Relaxed structures: Hf2GaC

In Hf2GaC, every Ga atom was replaced by Al, In, Sn or Pb. Each began in the structure of Hf2GaC, and the atoms and the lattice relaxed within its symmetry.

Hf2GaC (P63/mmc), relaxed in SOGGA (VASP):
{"group": "P6_3/mmc", "cell": {"a": 3.243, "c": 13.89}, "sites": [["C", "2a", 0, 0, 0], ["Ga", "2c", "1/3", "2/3", 0.25], ["Hf", "4f", "1/3", "2/3", 0.589]]}

Hf2GaC (P63/mmc), relaxed in optB88-vdW (CP2K):
{"group": "P6_3/mmc", "cell": {"a": 3.289, "c": 14.002}, "sites": [["C", "2a", 0, 0, 0], ["Ga", "2c", "1/3", "2/3", 0.25], ["Hf", "4f", "1/3", "2/3", 0.5888]]}

Hf2AlC (P63/mmc), relaxed in SOGGA (VASP):
{"group": "P6_3/mmc", "cell": {"a": 3.233, "c": 14.307}, "sites": [["Al", "2c", "1/3", "2/3", 0.25], ["C", "2a", 0, 0, 0], ["Hf", "4f", "1/3", "2/3", 0.5864]]}

Hf2AlC (P63/mmc), relaxed in optB88-vdW (CP2K):
{"group": "P6_3/mmc", "cell": {"a": 3.278, "c": 14.343}, "sites": [["Al", "2c", "1/3", "2/3", 0.25], ["C", "2a", 0, 0, 0], ["Hf", "4f", "1/3", "2/3", 0.5871]]}

Hf2InC (P63/mmc), relaxed in SOGGA (VASP):
{"group": "P6_3/mmc", "cell": {"a": 3.278, "c": 14.691}, "sites": [["C", "2a", 0, 0, 0], ["Hf", "4f", "1/3", "2/3", 0.5822], ["In", "2c", "1/3", "2/3", 0.25]]}

Hf2SnC (P63/mmc), relaxed in SOGGA (VASP):
{"group": "P6_3/mmc", "cell": {"a": 3.287, "c": 14.362}, "sites": [["C", "2a", 0, 0, 0], ["Hf", "4f", "1/3", "2/3", 0.5852], ["Sn", "2c", "1/3", "2/3", 0.25]]}

Hf2PbC (P63/mmc), relaxed in SOGGA (VASP):
{"group": "P6_3/mmc", "cell": {"a": 3.327, "c": 14.512}, "sites": [["C", "2a", 0, 0, 0], ["Hf", "4f", "1/3", "2/3", 0.5821], ["Pb", "2c", "1/3", "2/3", 0.25]]}

Hf2AlC (P63/mmc), held on the lattice of Hf2GaC, relaxed in r2SCAN (our DFT code):
{"group": "P6_3/mmc", "cell": {"a": 3.279, "c": 13.923}, "sites": [["Al", "2c", "1/3", "2/3", 0.25], ["C", "2a", 0, 0, 0], ["Hf", "4f", "1/3", "2/3", 0.5885]]}

Hf2AlC (P63/mmc), held on the lattice of Hf2GaC, relaxed in PBEsol (our DFT code):
{"group": "P6_3/mmc", "cell": {"a": 3.254, "c": 13.895}, "sites": [["Al", "2c", "1/3", "2/3", 0.25], ["C", "2a", 0, 0, 0], ["Hf", "4f", "1/3", "2/3", 0.588]]}

Hf2AlC (P63/mmc), held on the lattice of Hf2GaC, relaxed in SOGGA (VASP):
{"group": "P6_3/mmc", "cell": {"a": 3.242, "c": 13.891}, "sites": [["Al", "2c", "1/3", "2/3", 0.25], ["C", "2a", 0, 0, 0], ["Hf", "4f", "1/3", "2/3", 0.5878]]}

Hf2AlC (P63/mmc), held on the lattice of Hf2GaC, relaxed in HSE06 (our DFT code):
{"group": "P6_3/mmc", "cell": {"a": 3.279, "c": 14.026}, "sites": [["Al", "2c", "1/3", "2/3", 0.25], ["C", "2a", 0, 0, 0], ["Hf", "4f", "1/3", "2/3", 0.5877]]}
